Relaxed structures: Fm-3m Ag(111) on R-3m Bi2Te2Se(0001)

7 cells of Ag(111) on 3 of Bi2Te2Se(0001), with [12-3] along [10-10]; the film is strained by −2.4% and −2.4% in the plane and +2.0% along its normal. The learned potential PET-MAD placed the film on the substrate, for up to three pairs of terminations. DFT then relaxed up to 6 Å on each side of the interface, with the rest of the substrate held and the rest of the film rigid, and the same atoms of each slab alone.

The interface (Ag35Bi18Se9Te18), relaxed in r2SCAN+rVV10:
80
Lattice="0 7.4588 0 -6.4595 -3.7294 0 0 0 53.76" pbc="T T F"
Te -6.451 -3.725 6.838
Te -4.298 0.005 6.838
Te -2.145 3.734 6.838
Bi -4.3 -2.481 8.593
Bi -6.453 1.248 8.593
Bi -2.147 1.248 8.593
Se -6.455 -1.24 10.444
Se -2.148 -1.24 10.444
Se -4.302 2.49 10.444
Bi -4.306 0 12.281
Bi 0 0 12.281
Bi -2.153 3.729 12.281
Te -4.306 -2.486 14.04
Te -2.153 1.243 14.04
Te 0 4.973 14.04
Te -2.153 -1.243 17.144
Te -4.306 2.486 17.144
Te 0 2.486 17.144
Bi -4.306 0 18.903
Bi 0 0 18.903
Bi -2.153 3.729 18.903
Se -4.306 -2.486 20.749
Se -2.153 1.243 20.749
Se 0 4.973 20.749
Bi -2.153 -1.243 22.596
Bi -4.306 2.486 22.596
Bi 0 2.486 22.596
Te -4.306 0 24.355
Te 0 0 24.355
Te -2.153 3.729 24.355
Te -4.306 -2.486 27.459
Te -2.153 1.243 27.459
Te 0 4.972 27.459
Bi -2.153 -1.243 29.218
Bi -4.306 2.486 29.218
Bi 0 2.486 29.218
Se -4.303 0.025 31.079
Se -6.443 3.715 31.08
Se -2.176 3.724 31.086
Bi -4.299 -2.467 32.886
Bi -2.122 1.237 32.876
Bi -0.012 4.962 32.882
Te -4.303 2.487 34.611
Te -6.456 -1.233 34.746
Te -2.149 -1.232 34.74
Ag -6.049 0.52 37.349
Ag -5.128 -2.15 37.351
Ag -3.291 -0.016 37.352
Ag -1.449 2.114 37.354
Ag -4.208 2.649 37.403
Ag -2.361 4.77 37.366
Ag -0.514 6.913 37.352
Ag -4.82 -0.542 39.741
Ag -0.209 1.052 39.746
Ag -2.97 1.586 39.747
Ag -5.75 2.116 39.748
Ag -1.132 3.719 39.746
Ag -3.901 4.258 39.747
Ag -2.053 -1.075 39.762
Ag -3.609 -1.607 42.137
Ag -6.378 -1.074 42.137
Ag -1.764 0.524 42.137
Ag -4.532 1.057 42.137
Ag -2.686 3.188 42.137
Ag -5.455 3.721 42.137
Ag -0.841 5.319 42.137
Ag -5.146 -2.144 44.532
Ag -3.3 -0.013 44.532
Ag -6.069 0.52 44.532
Ag -1.455 2.118 44.532
Ag -4.223 2.651 44.532
Ag -2.378 4.782 44.532
Ag -0.532 6.913 44.532
Ag -2.07 -1.076 46.942
Ag -4.838 -0.543 46.942
Ag -0.224 1.055 46.942
Ag -2.993 1.588 46.942
Ag -5.761 2.121 46.942
Ag -1.147 3.719 46.942
Ag -3.916 4.252 46.942

The strained slab of Fm-3m Ag(111) alone (Ag35), relaxed in r2SCAN+rVV10:
35
Lattice="0 7.4588 0 -6.4595 -3.7294 0 0 0 23.04" pbc="T T F"
Ag -5.135 -2.139 6.714
Ag -3.289 -0.008 6.714
Ag -6.057 0.525 6.715
Ag -1.443 2.123 6.714
Ag -4.212 2.656 6.714
Ag -2.367 4.787 6.714
Ag -0.521 6.918 6.714
Ag -2.054 -1.073 9.13
Ag -4.822 -0.539 9.131
Ag -0.206 1.058 9.13
Ag -2.975 1.591 9.13
Ag -5.744 2.123 9.131
Ag -1.13 3.722 9.13
Ag -3.898 4.255 9.13
Ag -3.593 -1.609 11.521
Ag -6.361 -1.076 11.521
Ag -1.747 0.522 11.521
Ag -4.516 1.055 11.521
Ag -2.67 3.186 11.521
Ag -5.438 3.719 11.521
Ag -0.825 5.317 11.521
Ag -5.13 -2.146 13.917
Ag -3.284 -0.015 13.917
Ag -6.053 0.518 13.917
Ag -1.439 2.116 13.917
Ag -4.207 2.649 13.917
Ag -2.361 4.78 13.917
Ag -0.516 6.911 13.917
Ag -2.054 -1.078 16.326
Ag -4.822 -0.545 16.326
Ag -0.208 1.053 16.326
Ag -2.977 1.586 16.326
Ag -5.745 2.119 16.326
Ag -1.131 3.717 16.326
Ag -3.899 4.25 16.326
